Relaxed structures from a DFT study of Al on C's site at the quadruple Shockley stacking fault (4,4) on (0001) in SiC (P63mc); 4H polytype

They can include metastable forms, forms that only their symmetry keeps from distorting, and reference structures, such as a clean host or a free molecule. Many lattices were held, and may come from another functional. Learned potentials proposed many of the starting structures, and made any amorphous part.

A periodic cell with the fault and a point defect at one site (1 Al, 143 C and 144 Si atoms, charge -1), relaxed in r2SCAN:
288
Lattice="9.2277 -5.3276 0 0 10.6552 0 0 0 30.1986" pbc="T T T"
Si 4.614 -2.665 0
Si 7.689 -2.665 0.001
Si 0 -0.001 0.002
Si 3.076 -0.001 0.001
Si 6.152 -0.001 -0.002
Si 1.538 2.663 0.001
Si 4.614 2.663 0
Si 7.69 2.663 0.001
Si 0 5.327 0
Si 3.076 5.327 -0.002
Si 6.151 5.327 0.001
Si 1.538 7.99 0.001
C 4.613 -2.664 1.886
C 7.689 -2.664 1.887
C 0 -0.001 1.888
C 3.076 0 1.887
C 6.152 0 1.882
C 1.539 2.663 1.887
C 4.614 2.664 1.886
C 7.69 2.663 1.887
C 0 5.326 1.886
C 3.076 5.327 1.882
C 6.151 5.328 1.887
C 1.538 7.99 1.887
Si 6.15 -3.551 2.515
Si 1.539 -0.889 2.514
Si 4.616 -0.887 2.512
Si 7.688 -0.887 2.512
Si 0 1.776 2.514
Si 3.077 1.776 2.515
Si 6.152 1.773 2.512
Si 1.54 4.44 2.512
Si 4.612 4.44 2.512
Si 7.689 4.439 2.514
Si 0 7.101 2.515
Si 3.076 7.101 2.512
C 6.15 -3.551 4.393
C 1.541 -0.89 4.392
C 4.619 -0.887 4.389
C 7.686 -0.884 4.389
C 0 1.779 4.392
C 3.077 1.777 4.393
C 6.15 1.771 4.389
C 1.541 4.443 4.389
C 4.609 4.441 4.389
C 7.686 4.438 4.392
C 0 7.101 4.393
C 3.077 7.098 4.389
Si 7.687 -4.438 5.025
Si 3.086 -1.782 5.018
Si 6.154 -1.776 5.033
Si 1.54 0.889 5.025
Si 4.613 0.886 5.033
Si 7.688 0.889 5.033
Si 6.141 3.545 5.018
Si 0 3.564 5.018
Si 3.074 3.552 5.033
Si 1.539 6.217 5.033
Si 4.615 6.214 5.033
Si 0 8.877 5.025
C 7.687 -4.438 6.906
C 3.098 -1.789 6.888
C 6.157 -1.776 6.921
C 1.54 0.89 6.906
C 4.61 0.884 6.921
C 7.687 0.893 6.921
C 6.129 3.539 6.889
C 0 3.578 6.889
C 3.07 3.552 6.921
C 1.54 6.22 6.921
C 4.616 6.211 6.921
C 0 8.877 6.906
Si 1.565 -0.903 7.507
Si 0 1.807 7.507
Si 7.662 4.424 7.507
Si 6.155 -3.554 7.554
Si 4.617 -0.893 7.551
Si 7.692 -0.882 7.551
Si 3.072 1.774 7.554
Si 6.145 1.775 7.551
Si 1.535 4.446 7.551
Si 4.61 4.435 7.551
Si 0 7.108 7.554
Si 3.082 7.103 7.551
C 6.154 -3.553 9.441
C 1.592 -0.919 9.353
C 4.619 -0.892 9.435
C 7.69 -0.881 9.435
C 0 1.839 9.353
C 3.073 1.775 9.441
C 6.145 1.773 9.435
C 1.537 4.447 9.435
C 4.608 4.436 9.435
C 7.634 4.408 9.353
C 0 7.107 9.441
C 3.082 7.101 9.435
Si -0.001 0 9.775
Si 4.614 -2.664 10.075
Si 7.69 -2.659 10.071
Si 3.079 -0.002 10.07
Si 6.151 0 10.074
Si 1.537 2.669 10.071
Si 4.613 2.663 10.075
Si 7.685 2.662 10.071
Si 0 5.329 10.075
Si 3.075 5.328 10.074
Si 6.148 5.325 10.071
Si 1.542 7.99 10.071
C 4.607 -2.66 11.964
C 7.643 -2.58 11.962
Al -0.001 0 11.957
C 3.172 -0.001 11.961
C 6.152 0 11.963
C 7.639 2.581 11.962
C 1.584 2.748 11.962
C 4.619 2.667 11.964
C 0 5.321 11.964
C 3.075 5.328 11.963
C 6.055 5.326 11.962
C 1.587 7.909 11.961
Si 3.072 -1.774 12.589
Si 6.123 -1.745 12.589
Si 7.677 0.848 12.589
Si 4.655 0.897 12.589
Si -0.001 3.548 12.589
Si 3.104 3.583 12.589
Si 6.154 3.554 12.589
Si 1.55 6.176 12.589
Si 4.572 6.225 12.589
Si 7.454 -4.304 12.694
Si 1.772 1.024 12.694
Si 0 8.608 12.695
C 3.07 -1.773 14.485
C 6.138 -1.771 14.491
C 4.624 0.897 14.491
C 7.691 0.874 14.491
C -0.001 3.546 14.485
C 3.088 3.557 14.491
C 6.157 3.555 14.485
C 1.535 6.201 14.491
C 4.602 6.224 14.491
C 7.64 -4.411 14.578
C 1.587 0.916 14.578
C 0 8.822 14.578
Si 1.537 -0.888 15.121
Si 4.608 -0.878 15.116
Si 7.684 -0.897 15.116
Si -0.001 1.775 15.121
Si 6.162 1.775 15.116
Si 1.543 4.43 15.116
Si 4.618 4.449 15.116
Si 7.69 4.44 15.121
Si 3.064 7.103 15.116
Si 6.122 -3.535 15.159
Si 3.105 1.793 15.159
Si 0 7.069 15.159
C 6.129 -3.539 17.047
C 1.538 -0.889 17.022
C 4.609 -0.882 17.018
C 7.686 -0.895 17.018
C -0.001 1.776 17.022
C 3.097 1.788 17.047
C 6.159 1.776 17.018
C 1.541 4.432 17.018
C 4.618 4.446 17.018
C 7.689 4.439 17.022
C 0 7.078 17.047
C 3.067 7.104 17.018
Si 7.683 -4.437 17.634
Si 3.073 -1.775 17.636
Si 6.143 -1.77 17.646
Si 1.543 0.891 17.634
Si 4.622 0.892 17.646
Si 7.688 0.878 17.646
Si -0.001 3.548 17.636
Si 3.084 3.557 17.646
Si 6.154 3.553 17.636
Si 1.539 6.205 17.646
Si 4.604 6.219 17.646
Si -0.001 8.872 17.634
C 7.688 -4.439 19.527
C 3.076 -1.777 19.527
C 6.15 -1.772 19.535
C 1.539 0.888 19.527
C 4.618 0.886 19.535
C 7.686 0.884 19.535
C 0 3.551 19.527
C 3.077 3.556 19.535
C 6.151 3.551 19.527
C 1.541 6.211 19.535
C 4.609 6.214 19.535
C -0.001 8.877 19.527
Si 7.689 -2.664 20.148
Si -0.001 -0.001 20.144
Si 3.076 0 20.148
Si 1.538 2.664 20.148
Si 7.689 2.662 20.148
Si 6.15 5.327 20.148
Si 1.538 7.99 20.148
Si 4.612 -2.664 20.15
Si 6.151 -0.001 20.158
Si 4.614 2.664 20.15
Si -0.001 5.326 20.15
Si 3.075 5.327 20.158
C 4.613 -2.664 22.039
C 7.69 -2.664 22.037
C 3.076 -0.001 22.037
C 6.152 -0.001 22.044
C 1.538 2.663 22.037
C 4.614 2.663 22.039
C 7.689 2.663 22.037
C 0 5.326 22.039
C 3.075 5.327 22.044
C 6.151 5.327 22.037
C 1.538 7.99 22.037
C 0 10.654 22.035
Si 6.152 -3.553 22.658
Si 1.537 -0.889 22.657
Si 4.613 -0.889 22.66
Si 7.69 -0.889 22.66
Si 0 1.775 22.657
Si 3.076 1.775 22.658
Si 6.152 1.776 22.66
Si 1.537 4.438 22.66
Si 4.614 4.439 22.66
Si 7.69 4.439 22.657
Si 0 7.103 22.658
Si 3.075 7.103 22.66
C 4.613 -0.889 24.546
C 7.69 -0.889 24.546
C 0 1.775 24.544
C 3.075 1.775 24.545
C 6.152 1.775 24.546
C 1.537 4.438 24.546
C 4.614 4.439 24.546
C 7.69 4.439 24.544
C 0 7.103 24.544
C 3.075 7.103 24.546
C 6.152 7.102 24.544
C 1.537 9.766 24.544
Si 6.151 -1.777 25.173
Si 1.537 0.887 25.172
Si 4.613 0.887 25.173
Si 7.69 0.887 25.173
Si 0 3.55 25.173
Si 3.076 3.551 25.173
Si 6.152 3.551 25.173
Si 1.537 6.215 25.173
Si 4.614 6.215 25.173
Si 7.69 6.214 25.172
Si 0 8.879 25.172
Si 3.075 8.879 25.173
C 6.151 -1.777 27.062
C 1.537 0.887 27.062
C 4.613 0.887 27.063
C 7.69 0.887 27.062
C 0 3.55 27.063
C 3.076 3.551 27.062
C 6.152 3.551 27.063
C 1.537 6.214 27.062
C 4.613 6.215 27.062
C 7.689 6.215 27.062
C 0 8.878 27.062
C 3.075 8.879 27.063
Si 4.613 -0.889 27.685
Si 7.689 -0.889 27.685
Si 0 1.775 27.686
Si 3.075 1.775 27.685
Si 6.152 1.775 27.685
Si 1.537 4.438 27.685
Si 4.614 4.439 27.685
Si 7.69 4.439 27.686
Si 0 7.103 27.685
Si 3.075 7.103 27.685
Si 6.151 7.103 27.685
Si 1.537 9.766 27.686
C 6.152 -3.553 29.567
C 1.538 -0.889 29.568
C 4.613 -0.889 29.566
C 7.69 -0.889 29.566
C 0 1.775 29.568
C 3.076 1.775 29.567
C 6.152 1.775 29.566
C 1.538 4.439 29.566
C 4.614 4.439 29.566
C 7.69 4.439 29.568
C 0 7.103 29.567
C 3.076 7.103 29.566

A periodic cell with the fault and a point defect at one site (1 Al, 143 C and 144 Si atoms, charge -1), relaxed in r2SCAN:
288
Lattice="9.2277 -5.3276 0 0 10.6552 0 0 0 30.1986" pbc="T T T"
Si 7.647 -2.657 0.007
Si 0.006 0.004 0.016
Si 6.147 0.004 0.016
Si 9.202 0.035 0.007
Si 7.733 2.67 0.007
Si 3.077 5.323 0.016
Si 6.179 5.363 0.007
Si 1.522 7.952 0.007
Si 4.631 7.952 0.007
Si 3.076 -0.267 0.109
Si 1.307 2.798 0.109
Si 4.846 2.798 0.109
C 7.678 -2.659 1.913
C 0.009 0.005 1.921
C 6.144 0.006 1.92
C 9.219 0.01 1.913
C 7.703 2.668 1.913
C 3.077 5.318 1.92
C 6.162 5.337 1.913
C 1.536 7.979 1.913
C 4.618 7.979 1.913
C 3.077 -0.059 1.993
C 1.487 2.694 1.992
C 4.666 2.694 1.992
Si 6.153 -3.551 2.541
Si 7.686 -0.884 2.533
Si 3.077 1.776 2.501
Si 7.695 4.443 2.533
Si 0.001 7.104 2.541
Si 3.077 7.098 2.533
Si 9.208 -3.547 2.563
Si 4.621 -0.907 2.563
Si 6.173 1.781 2.563
Si 1.525 4.456 2.563
Si 4.629 4.456 2.563
Si 1.532 9.748 2.563
C 6.153 -3.551 4.435
C 9.217 -3.557 4.448
C 4.626 -0.894 4.448
C 7.693 -0.889 4.43
C 3.077 1.776 4.418
C 6.164 1.77 4.448
C 7.688 4.439 4.43
C 1.538 4.453 4.448
C 4.615 4.454 4.448
C 0.001 7.104 4.435
C 3.077 7.107 4.43
C 1.528 9.761 4.448
Si 3.077 -1.775 5.059
Si 6.159 -1.778 5.065
Si 1.539 0.889 5.053
Si 4.614 0.889 5.053
Si 7.696 0.884 5.065
Si 9.222 3.55 5.065
Si 0.001 3.552 5.059
Si 3.077 3.552 5.053
Si 6.152 3.552 5.059
Si 1.54 6.223 5.065
Si 4.613 6.223 5.065
Si 7.685 6.211 5.065
C 3.076 -1.775 6.954
C 6.157 -1.777 6.959
C 1.539 0.889 6.951
C 4.614 0.889 6.951
C 7.694 0.885 6.959
C 0.001 3.552 6.954
C 3.077 3.552 6.951
C 6.152 3.552 6.954
C 9.224 3.551 6.959
C 1.539 6.221 6.959
C 4.614 6.221 6.959
C 7.687 6.213 6.959
Si 6.152 -3.551 7.577
Si 1.537 -0.887 7.569
Si 4.616 -0.887 7.569
Si 7.693 -0.889 7.576
Si 0 1.775 7.569
Si 3.077 1.776 7.569
Si 6.153 1.775 7.569
Si 1.539 4.441 7.569
Si 4.614 4.441 7.569
Si 7.688 4.439 7.576
Si 0.001 7.104 7.577
Si 3.076 7.107 7.576
C 6.152 -3.551 9.464
C 1.538 -0.887 9.458
C 4.615 -0.887 9.458
C 7.691 -0.888 9.462
C 0 1.776 9.458
C 3.076 1.776 9.458
C 6.152 1.776 9.458
C 1.539 4.44 9.458
C 4.614 4.44 9.458
C 7.689 4.439 9.463
C 0 7.104 9.464
C 3.076 7.105 9.463
Si 4.614 -2.663 10.082
Si 7.691 -2.664 10.082
Si 0 0 10.081
Si 3.076 0 10.08
Si 6.152 0 10.081
Si 1.538 2.664 10.079
Si 4.614 2.664 10.08
Si 7.689 2.664 10.082
Si 0.001 5.327 10.082
Si 3.076 5.328 10.081
Si 6.151 5.327 10.082
Si 1.538 7.993 10.082
C 4.614 -2.664 11.969
C 7.69 -2.664 11.969
C 0 0 11.968
C 3.076 0 11.967
C 6.152 0 11.968
C 1.538 2.663 11.967
C 4.614 2.664 11.967
C 7.69 2.663 11.969
C 0.001 5.327 11.969
C 3.076 5.327 11.968
C 6.152 5.327 11.969
C 1.538 7.992 11.969
Si 7.69 -4.44 12.591
Si 3.076 -1.776 12.59
Si 6.152 -1.776 12.591
Si 1.538 0.888 12.589
Si 4.614 0.888 12.59
Si 7.69 0.887 12.59
Si 0.001 3.551 12.59
Si 3.076 3.551 12.59
Si 6.152 3.551 12.59
Si 1.538 6.215 12.59
Si 4.614 6.215 12.591
Si 0 8.879 12.591
C 7.69 -4.44 14.474
C 3.076 -1.776 14.474
C 6.152 -1.776 14.474
C 1.538 0.887 14.473
C 4.614 0.887 14.474
C 7.69 0.887 14.474
C 0 3.551 14.474
C 3.076 3.551 14.473
C 6.152 3.551 14.474
C 1.538 6.215 14.474
C 4.614 6.215 14.474
C 0 8.879 14.474
Si 6.152 -3.552 15.104
Si 1.538 -0.888 15.104
Si 4.614 -0.888 15.104
Si 7.69 -0.888 15.104
Si 0 1.775 15.104
Si 3.076 1.775 15.104
Si 6.152 1.775 15.104
Si 1.538 4.439 15.104
Si 4.614 4.439 15.104
Si 7.69 4.439 15.104
Si 0 7.103 15.104
Si 3.076 7.103 15.104
C 6.152 -3.552 16.991
C 1.538 -0.888 16.991
C 4.614 -0.888 16.991
C 7.69 -0.888 16.991
C 0 1.776 16.991
C 3.076 1.775 16.991
C 6.152 1.776 16.991
C 1.538 4.439 16.991
C 4.614 4.439 16.991
C 7.69 4.439 16.991
C 0 7.103 16.991
C 3.076 7.103 16.991
Si 7.69 -4.44 17.617
Si 3.076 -1.777 17.617
Si 6.151 -1.776 17.617
Si 1.538 0.887 17.617
Si 4.614 0.887 17.617
Si 7.689 0.888 17.617
Si 0 3.551 17.617
Si 3.076 3.551 17.617
Si 6.152 3.551 17.617
Si 1.538 6.214 17.617
Si 4.614 6.214 17.617
Si 0.001 8.879 17.617
C 7.691 -4.439 19.496
C 6.15 -1.776 19.496
C 9.227 -1.776 19.497
C 1.538 0.888 19.497
C 4.614 0.887 19.497
C 7.689 0.888 19.496
C 3.076 3.552 19.497
C 6.153 3.552 19.497
C 1.538 6.214 19.496
C 4.614 6.214 19.496
C 0.001 8.88 19.496
C 3.076 8.878 19.497
Si 7.688 -2.663 20.126
Si 0 0 20.127
Si 3.076 -0.001 20.125
Si 6.152 0 20.127
Si 9.226 0.001 20.126
Si 1.538 2.664 20.125
Si 4.614 2.664 20.125
Si 7.692 2.665 20.126
Si 3.076 5.327 20.127
Si 6.154 5.328 20.126
Si 1.538 7.989 20.126
Si 4.614 7.989 20.126
C 7.685 -2.661 22.004
C 0 0 22.007
C 3.076 -0.002 22.003
C 6.151 0 22.007
C 9.223 0.003 22.004
C 1.536 2.665 22.003
C 4.616 2.665 22.003
C 7.695 2.667 22.004
C 3.076 5.327 22.007
C 6.157 5.33 22.004
C 1.538 7.986 22.004
C 4.614 7.986 22.004
Si 6.152 -3.552 22.641
Si 9.222 -3.547 22.63
Si 4.613 -0.895 22.63
Si 7.688 -0.887 22.641
Si 3.076 1.776 22.631
Si 6.158 1.781 22.63
Si 1.531 4.442 22.63
Si 4.621 4.442 22.63
Si 7.691 4.441 22.641
Si 0 7.104 22.641
Si 3.076 7.102 22.641
Si 1.539 9.76 22.63
C 6.152 -3.551 24.522
C 9.214 -3.544 24.501
C 4.614 -0.903 24.501
C 7.688 -0.887 24.524
C 3.076 1.776 24.511
C 6.165 1.784 24.501
C 1.525 4.448 24.501
C 4.627 4.448 24.501
C 7.692 4.441 24.524
C 0 7.104 24.522
C 3.076 7.102 24.524
C 1.538 9.752 24.501
Si 1.51 0.872 25.112
Si 4.643 0.872 25.112
Si 3.076 3.585 25.112
Si 7.688 -4.439 25.162
Si 3.076 -1.776 25.159
Si 6.153 -1.777 25.162
Si 7.692 0.889 25.162
Si 0 3.552 25.158
Si 6.152 3.552 25.159
Si 1.537 6.217 25.162
Si 4.615 6.217 25.162
Si 0 8.878 25.162
C 1.486 0.858 26.968
C 4.667 0.858 26.968
C 3.076 3.613 26.967
C 3.076 -1.774 27.054
C 6.155 -1.779 27.051
C 7.695 0.888 27.051
C 9.225 3.548 27.051
C 0.001 3.552 27.054
C 6.151 3.552 27.054
C 1.537 6.221 27.051
C 4.616 6.221 27.051
C 7.685 6.215 27.051
Si 3.076 1.776 27.387
Si 6.152 -3.551 27.687
Si 9.226 -3.553 27.685
Si 4.617 -0.888 27.685
Si 7.689 -0.886 27.689
Si 6.154 1.775 27.685
Si 1.539 4.443 27.685
Si 4.614 4.443 27.685
Si 7.692 4.441 27.689
Si 0 7.104 27.687
Si 3.076 7.102 27.689
Si 1.536 9.767 27.685
C 6.152 -3.551 29.57
C 9.132 -3.553 29.575
C 4.664 -0.969 29.575
C 7.684 -0.883 29.58
Al 3.077 1.776 29.56
C 6.248 1.774 29.575
C 7.697 4.444 29.58
C 1.493 4.524 29.575
C 4.66 4.524 29.575
C 0.001 7.104 29.57
C 3.077 7.096 29.58
C 1.488 9.686 29.575

A periodic cell with the fault and a point defect at one site (1 Al, 143 C and 144 Si atoms, charge -1), relaxed in r2SCAN:
288
Lattice="9.2277 -5.3276 0 0 10.6552 0 0 0 30.1986" pbc="T T T"
Si 4.622 -2.669 0.007
Si 7.7 -2.655 0.001
Si 3.079 -0.014 0.001
Si 6.152 0 0.005
Si 1.528 2.673 0.001
Si 4.606 2.659 0.007
Si 7.676 2.667 0.001
Si 0 5.337 0.007
Si 3.076 5.327 0.005
Si 6.149 5.313 0.001
Si 1.552 7.995 0.001
C 4.627 -2.672 1.902
C 7.649 -2.578 1.897
Al 0 -0.001 1.909
C 3.172 -0.008 1.897
C 6.152 -0.001 1.9
C 7.635 2.584 1.897
C 4.601 2.656 1.902
C 1.579 2.75 1.897
C 0 5.342 1.902
C 3.076 5.327 1.9
C 6.056 5.319 1.897
C 1.593 7.912 1.897
Si 6.165 -3.56 2.521
Si 4.657 -0.902 2.527
Si 7.68 -0.844 2.526
Si 6.118 1.745 2.526
Si 3.063 1.768 2.521
Si 4.571 4.426 2.527
Si 1.548 4.483 2.527
Si 0 7.118 2.521
Si 3.109 7.072 2.527
Si 1.772 -1.023 2.64
Si 0 2.045 2.64
Si 7.456 4.304 2.64
C 6.159 -3.556 4.42
C 4.626 -0.898 4.428
C 7.692 -0.873 4.428
C 3.069 1.771 4.42
C 6.137 1.77 4.428
C 4.602 4.429 4.428
C 1.535 4.454 4.428
C 0 7.111 4.42
C 3.09 7.097 4.428
C 1.589 -0.918 4.519
C 0 1.833 4.519
C 7.639 4.41 4.519
Si 7.691 -4.441 5.061
Si 3.107 -1.794 5.098
Si 6.164 -1.777 5.053
Si 1.537 0.887 5.061
Si 4.608 0.877 5.053
Si 7.684 0.898 5.053
Si 6.12 3.533 5.098
Si 0 3.587 5.098
Si 3.064 3.551 5.053
Si 1.544 6.225 5.053
Si 4.62 6.205 5.053
Si 0 8.88 5.06
C 7.69 -4.44 6.961
C 3.099 -1.789 6.985
C 6.16 -1.777 6.954
C 1.539 0.888 6.961
C 4.609 0.881 6.954
C 7.686 0.896 6.954
C 6.129 3.538 6.985
C 0 3.578 6.985
C 3.067 3.551 6.955
C 1.542 6.223 6.955
C 4.619 6.208 6.955
C 0 8.879 6.961
Si 6.155 -3.554 7.574
Si 1.544 -0.892 7.573
Si 4.624 -0.892 7.583
Si 7.689 -0.878 7.583
Si 0 1.783 7.573
Si 3.073 1.774 7.574
Si 6.144 1.769 7.583
Si 1.539 4.45 7.583
Si 4.604 4.435 7.583
Si 7.684 4.436 7.573
Si 0 7.107 7.574
Si 3.084 7.097 7.583
C 6.152 -3.551 9.465
C 1.54 -0.889 9.465
C 4.619 -0.887 9.472
C 7.687 -0.884 9.472
C 0 1.778 9.465
C 3.077 1.776 9.465
C 6.151 1.771 9.472
C 1.542 4.444 9.472
C 4.609 4.441 9.472
C 7.688 4.439 9.465
C 0 7.103 9.465
C 3.078 7.099 9.472
Si 4.615 -2.664 10.088
Si 7.69 -2.663 10.085
Si 0 0 10.082
Si 3.077 0 10.085
Si 6.152 0 10.096
Si 1.539 2.665 10.085
Si 4.613 2.664 10.088
Si 7.689 2.663 10.085
Si 0 5.329 10.088
Si 3.076 5.328 10.096
Si 6.151 5.328 10.085
Si 1.539 7.991 10.085
C 4.615 -2.663 11.976
C 7.69 -2.663 11.974
C 0 0.001 11.972
C 3.077 0.001 11.975
C 6.152 0.001 11.982
C 1.539 2.665 11.974
C 4.614 2.664 11.977
C 7.69 2.664 11.974
C 0.001 5.329 11.976
C 3.077 5.328 11.982
C 6.152 5.328 11.974
C 1.538 7.992 11.974
Si 7.691 -4.439 12.594
Si 3.076 -1.775 12.595
Si 6.153 -1.776 12.598
Si 1.538 0.888 12.594
Si 4.614 0.888 12.598
Si 7.691 0.889 12.598
Si 0 3.552 12.595
Si 3.076 3.552 12.598
Si 6.152 3.552 12.595
Si 1.538 6.217 12.598
Si 4.615 6.216 12.598
Si 0 8.88 12.594
C 7.69 -4.439 14.481
C 3.076 -1.775 14.481
C 6.153 -1.775 14.483
C 1.538 0.889 14.481
C 4.614 0.889 14.483
C 7.691 0.889 14.483
C 0.001 3.553 14.481
C 3.076 3.552 14.483
C 6.152 3.553 14.481
C 1.538 6.217 14.483
C 4.615 6.217 14.483
C 0 8.881 14.481
Si 6.153 -3.551 15.11
Si 1.538 -0.887 15.109
Si 4.614 -0.887 15.11
Si 7.691 -0.887 15.11
Si 0 1.777 15.109
Si 3.076 1.776 15.11
Si 6.152 1.777 15.11
Si 1.538 4.441 15.11
Si 4.614 4.44 15.11
Si 7.69 4.441 15.109
Si 0 7.105 15.11
Si 3.077 7.105 15.11
C 6.153 -3.551 16.999
C 1.538 -0.887 16.999
C 4.614 -0.887 16.999
C 7.69 -0.886 16.999
C 0.001 1.777 16.999
C 3.076 1.777 16.999
C 6.152 1.777 16.999
C 1.538 4.441 16.999
C 4.614 4.441 16.999
C 7.69 4.441 16.999
C 0.001 7.105 16.999
C 3.077 7.105 16.999
Si 7.69 -4.439 17.622
Si 3.076 -1.774 17.622
Si 6.152 -1.775 17.622
Si 1.538 0.889 17.622
Si 4.614 0.889 17.622
Si 7.69 0.89 17.622
Si 0.001 3.553 17.622
Si 3.076 3.553 17.622
Si 6.152 3.553 17.622
Si 1.538 6.217 17.622
Si 4.615 6.217 17.622
Si 0 8.881 17.622
C 7.691 -4.439 19.505
C 3.076 -1.775 19.504
C 6.152 -1.775 19.503
C 1.538 0.889 19.505
C 4.614 0.889 19.503
C 7.691 0.889 19.503
C 0.001 3.553 19.504
C 3.077 3.553 19.503
C 6.153 3.553 19.504
C 1.538 6.217 19.503
C 4.615 6.217 19.503
C 0.001 8.88 19.504
Si 4.615 -2.663 20.131
Si 7.69 -2.663 20.132
Si 0.001 0.001 20.132
Si 3.077 0.001 20.132
Si 6.152 0.001 20.129
Si 1.539 2.665 20.132
Si 4.615 2.665 20.131
Si 7.69 2.665 20.132
Si 0.001 5.329 20.131
Si 3.077 5.329 20.129
Si 6.152 5.329 20.132
Si 1.538 7.992 20.132
C 4.614 -2.663 22.012
C 7.69 -2.663 22.012
C 0.001 0.001 22.013
C 3.077 0.001 22.012
C 6.153 0.001 22.007
C 1.539 2.665 22.012
C 4.615 2.665 22.012
C 7.691 2.663 22.013
C 0.001 5.328 22.012
C 3.077 5.328 22.007
C 6.152 5.329 22.012
C 1.539 7.991 22.012
Si 6.151 -3.55 22.641
Si 1.539 -0.888 22.64
Si 4.617 -0.886 22.639
Si 7.689 -0.886 22.639
Si 0.001 1.777 22.64
Si 3.078 1.777 22.641
Si 6.152 1.774 22.639
Si 1.541 4.442 22.639
Si 4.612 4.441 22.639
Si 7.69 4.44 22.64
Si 0.001 7.102 22.641
Si 3.077 7.102 22.639
C 6.15 -3.55 24.519
C 1.542 -0.889 24.518
C 4.62 -0.887 24.517
C 7.687 -0.884 24.516
C 0.001 1.78 24.518
C 3.078 1.777 24.52
C 6.151 1.771 24.517
C 1.542 4.444 24.517
C 4.609 4.441 24.517
C 7.687 4.438 24.518
C 0.001 7.101 24.52
C 3.078 7.099 24.517
Si 7.688 -4.438 25.15
Si 3.087 -1.782 25.144
Si 1.541 0.89 25.15
Si 6.142 3.546 25.144
Si 0.001 3.564 25.144
Si 0.001 8.877 25.15
Si 6.155 -1.776 25.16
Si 4.613 0.886 25.16
Si 7.689 0.89 25.16
Si 3.074 3.552 25.16
Si 1.54 6.218 25.16
Si 4.616 6.214 25.16
C 7.688 -4.439 27.03
C 3.099 -1.789 27.015
C 6.158 -1.777 27.048
C 1.54 0.889 27.03
C 4.61 0.883 27.048
C 7.688 0.894 27.048
C 6.129 3.539 27.015
C 0 3.578 27.015
C 3.07 3.55 27.048
C 1.54 6.221 27.048
C 4.618 6.211 27.048
C 0 8.877 27.03
Si 1.564 -0.903 27.631
Si 0 1.806 27.631
Si 7.664 4.425 27.63
Si 6.158 -3.555 27.682
Si 4.619 -0.894 27.677
Si 7.693 -0.881 27.677
Si 3.07 1.772 27.682
Si 6.145 1.775 27.677
Si 1.535 4.446 27.677
Si 4.61 4.434 27.677
Si 0 7.11 27.682
Si 3.084 7.103 27.677
C 1.59 -0.918 29.476
C 0 1.835 29.475
C 7.638 4.409 29.475
C 6.161 -3.558 29.57
C 4.622 -0.896 29.56
C 7.693 -0.878 29.56
C 3.067 1.77 29.57
C 6.142 1.773 29.56
C 1.536 4.45 29.56
C 4.606 4.432 29.56
C 0 7.114 29.57
C 3.086 7.1 29.56
Si 0 0 29.907
